Relaxed structures: Fm-3m CaSe(100) on Ia-3 AgSbF6(100)

5 cells of CaSe(100) on 1 of AgSbF6(100), with [031] along [001]; the film is strained by +2.4% and +2.4% in the plane and −0.7% along its normal. The learned potential PET-MAD placed the film on the substrate, for up to three pairs of terminations. DFT then relaxed up to 6 Å on each side of the interface, with the rest of the substrate held and the rest of the film rigid, and the same atoms of each slab alone.

The interface (16 Ag, 35 Ca, 96 F, 16 Sb and 35 Se atoms), relaxed in r2SCAN+rVV10:
198
Lattice="9.5874 0 0 0 9.5874 0 0 0 51.2" pbc="T T F"
F 3.6 0.522 6.84
Ag 7.085 2.76 6.8
F 8.573 4.522 6.766
F 5.803 5.048 6.752
Ag 7.288 6.815 6.829
F 1.197 9.054 6.846
F 5.216 7.994 7.05
F 9.157 1.594 7.069
F 4.161 3.137 7.25
F 0.634 6.43 7.245
F 6.161 0.838 7.47
F 8.225 8.738 7.475
F 1.476 3.79 7.576
F 3.311 5.788 7.583
Sb 0.107 0.149 8.193
Sb 4.688 9.434 8.188
Sb 4.628 4.653 8.255
Sb 0.164 4.925 8.261
F 6.129 3.644 8.937
F 1.503 1.18 8.959
F 8.264 5.944 8.958
F 3.296 8.403 8.958
F 8.998 3.462 9.228
F 5.382 6.12 9.22
F 4.327 1.299 9.373
F 0.467 8.282 9.373
F 8.48 0.787 9.533
F 5.905 8.799 9.525
F 3.61 4.159 9.775
F 1.195 5.427 9.769
Ag 2.613 2.215 10.817
Ag 7.347 2.514 10.767
Ag 7.018 7.061 10.772
Ag 2.176 7.374 10.82
F 1.093 0.587 11.675
F 5.887 4.206 11.675
F 8.494 5.381 11.675
F 3.7 9 11.675
F 5.381 1.442 12.023
F 0.587 3.352 12.023
F 4.206 6.236 12.023
F 9 8.146 12.023
F 8.146 1.093 12.529
F 3.352 3.7 12.529
F 1.442 5.887 12.529
F 6.236 8.494 12.529
Sb 0 0 13.117
Sb 4.794 0 13.117
Sb 0 4.794 13.117
Sb 4.794 4.794 13.117
F 3.352 1.093 13.704
F 8.146 3.7 13.704
F 6.236 5.887 13.704
F 1.442 8.494 13.704
F 0.587 1.442 14.21
F 5.381 3.352 14.21
F 9 6.236 14.21
F 4.207 8.146 14.21
F 5.887 0.587 14.558
F 1.093 4.207 14.558
F 3.7 5.381 14.558
F 8.494 9 14.558
Ag 2.397 2.397 15.513
Ag 7.191 2.397 15.513
Ag 2.397 7.191 15.513
Ag 7.191 7.191 15.513
F 3.7 0.587 16.468
F 8.494 4.206 16.468
F 5.887 5.381 16.468
F 1.093 9 16.468
F 9 1.442 16.817
F 4.207 3.352 16.817
F 0.587 6.236 16.817
F 5.381 8.146 16.817
F 6.236 1.093 17.323
F 1.442 3.7 17.323
F 3.352 5.887 17.323
F 8.146 8.494 17.323
Sb 0 0 17.91
Sb 4.794 0 17.91
Sb 0 4.794 17.91
Sb 4.794 4.794 17.91
F 1.442 1.093 18.497
F 6.236 3.7 18.497
F 8.146 5.887 18.497
F 3.352 8.494 18.497
F 4.206 1.442 19.004
F 9 3.352 19.004
F 5.381 6.236 19.004
F 0.587 8.146 19.004
F 8.494 0.587 19.352
F 3.7 4.207 19.352
F 1.093 5.381 19.352
F 5.887 9 19.352
Ag 6.87 2.117 20.16
Ag 2.586 7.041 20.245
Ag 1.728 2.725 20.273
Ag 7.025 6.95 20.529
F 8.907 8.242 21.193
F 5.666 3.917 21.42
F 8.805 3.006 21.453
F 1.09 0.669 21.608
F 4.269 8.235 21.624
F 5.668 0.935 21.782
F 3.563 5.614 21.964
F 3.234 2.993 22.06
F 0.921 5.031 22.148
F 7.911 5.377 22.206
F 1.661 7.856 22.386
F 6.626 8.107 22.631
Sb 0.147 9.025 22.702
F 8.362 0.679 22.948
Sb 4.467 4.201 22.868
Sb 9.076 4.105 22.982
Sb 5.132 9.197 23.026
F 3.513 0.519 23.325
F 0.785 2.823 23.496
F 5.605 5.486 23.595
F 9.024 7.652 23.762
F 5.154 2.786 23.892
F 7.709 3.222 23.936
F 1.005 0.022 24.327
F 3.207 4.415 24.338
F 6.116 0.468 24.399
Ag 2.071 6.704 24.37
F 4.588 7.923 24.369
F 9.331 5.205 24.529
Ag 2.337 1.981 25.095
Ca 6.887 1.958 26.372
Ca 5.08 7.726 26.739
Se 4.009 1.033 26.794
Se 0.275 2.876 26.752
Se 5.99 4.856 26.786
Ca 8.777 5.786 26.767
Se 2.131 6.795 26.847
Se 7.862 8.654 26.79
Ca 3.216 4.045 26.934
Ca 1.012 9.56 26.889
Se 6.911 1.973 29.624
Se 1.162 0.043 29.744
Ca 4.054 1.031 29.713
Ca 0.18 2.916 29.688
Ca 5.998 4.832 29.699
Se 8.857 5.804 29.699
Se 4.976 7.732 29.689
Ca 7.838 8.707 29.695
Se 3.08 3.915 29.755
Ca 2.12 6.78 29.78
Ca 1.162 0.059 32.642
Se 4.038 1.018 32.642
Ca 6.915 1.976 32.642
Se 0.203 2.935 32.642
Ca 3.079 3.894 32.642
Se 5.956 4.853 32.642
Ca 8.832 5.811 32.642
Se 2.121 6.77 32.642
Ca 4.997 7.729 32.642
Se 7.873 8.688 32.642
Se 1.162 0.059 35.582
Ca 4.038 1.018 35.582
Se 6.915 1.976 35.582
Ca 0.203 2.935 35.582
Se 3.079 3.894 35.582
Ca 5.956 4.853 35.582
Se 8.832 5.811 35.582
Ca 2.121 6.77 35.582
Se 4.997 7.729 35.582
Ca 7.873 8.688 35.582
Ca 1.162 0.059 38.523
Se 4.038 1.018 38.523
Ca 6.915 1.976 38.523
Se 0.203 2.935 38.523
Ca 3.079 3.894 38.523
Se 5.956 4.853 38.523
Ca 8.832 5.811 38.523
Se 2.121 6.77 38.523
Ca 4.997 7.729 38.523
Se 7.873 8.688 38.523
Se 1.162 0.06 41.439
Se 6.914 1.978 41.439
Se 3.079 3.895 41.439
Se 8.832 5.812 41.439
Se 4.997 7.73 41.439
Ca 4.044 1.018 41.481
Ca 0.209 2.935 41.481
Ca 5.961 4.853 41.481
Ca 2.126 6.77 41.481
Ca 7.879 8.687 41.481
Ca 1.167 0.061 44.31
Ca 6.919 1.978 44.31
Ca 3.084 3.896 44.31
Ca 8.836 5.813 44.31
Ca 5.002 7.731 44.31
Se 4.041 1.019 44.421
Se 0.206 2.936 44.421
Se 5.959 4.854 44.421
Se 2.124 6.771 44.421
Se 7.876 8.689 44.421

The strained slab of Fm-3m CaSe(100) alone (35 Ca and 35 Se atoms), relaxed in r2SCAN+rVV10:
70
Lattice="9.5874 0 0 0 9.5874 0 0 0 30.72" pbc="T T F"
Se 4.04 1.025 6.521
Se 0.206 2.943 6.522
Se 5.957 4.86 6.521
Se 2.123 6.777 6.521
Se 7.876 8.694 6.521
Ca 1.166 0.065 6.634
Ca 6.919 1.982 6.633
Ca 3.083 3.9 6.633
Ca 8.835 5.816 6.635
Ca 5 7.736 6.636
Se 1.164 0.066 9.503
Ca 4.042 1.023 9.461
Se 6.917 1.983 9.504
Ca 0.208 2.941 9.461
Se 3.082 3.901 9.503
Ca 5.96 4.859 9.461
Se 8.834 5.818 9.503
Ca 2.125 6.776 9.461
Se 4.999 7.736 9.503
Ca 7.877 8.693 9.462
Ca 1.167 0.065 12.42
Se 4.043 1.023 12.42
Ca 6.92 1.982 12.42
Se 0.208 2.941 12.42
Ca 3.085 3.899 12.42
Se 5.961 4.858 12.42
Ca 8.837 5.817 12.42
Se 2.126 6.776 12.42
Ca 5.002 7.734 12.42
Se 7.878 8.693 12.42
Se 1.167 0.065 15.36
Ca 4.043 1.023 15.36
Se 6.92 1.982 15.36
Ca 0.208 2.941 15.36
Se 3.085 3.899 15.36
Ca 5.961 4.858 15.36
Se 8.837 5.817 15.36
Ca 2.126 6.776 15.36
Se 5.002 7.734 15.36
Ca 7.878 8.693 15.36
Ca 1.167 0.065 18.301
Se 4.043 1.023 18.301
Ca 6.92 1.982 18.301
Se 0.208 2.941 18.301
Ca 3.085 3.899 18.301
Se 5.961 4.858 18.301
Ca 8.837 5.817 18.301
Se 2.126 6.776 18.301
Ca 5.002 7.734 18.301
Se 7.878 8.693 18.301
Se 1.167 0.066 21.217
Se 6.919 1.983 21.217
Se 3.084 3.901 21.217
Se 8.837 5.818 21.217
Se 5.002 7.736 21.217
Ca 4.049 1.023 21.259
Ca 0.214 2.941 21.259
Ca 5.966 4.858 21.259
Ca 2.131 6.776 21.259
Ca 7.884 8.693 21.259
Ca 1.172 0.066 24.088
Ca 6.924 1.984 24.088
Ca 3.089 3.901 24.088
Ca 8.842 5.819 24.088
Ca 5.007 7.736 24.088
Se 4.047 1.025 24.199
Se 0.212 2.942 24.199
Se 5.964 4.859 24.199
Se 2.129 6.777 24.199
Se 7.881 8.694 24.199
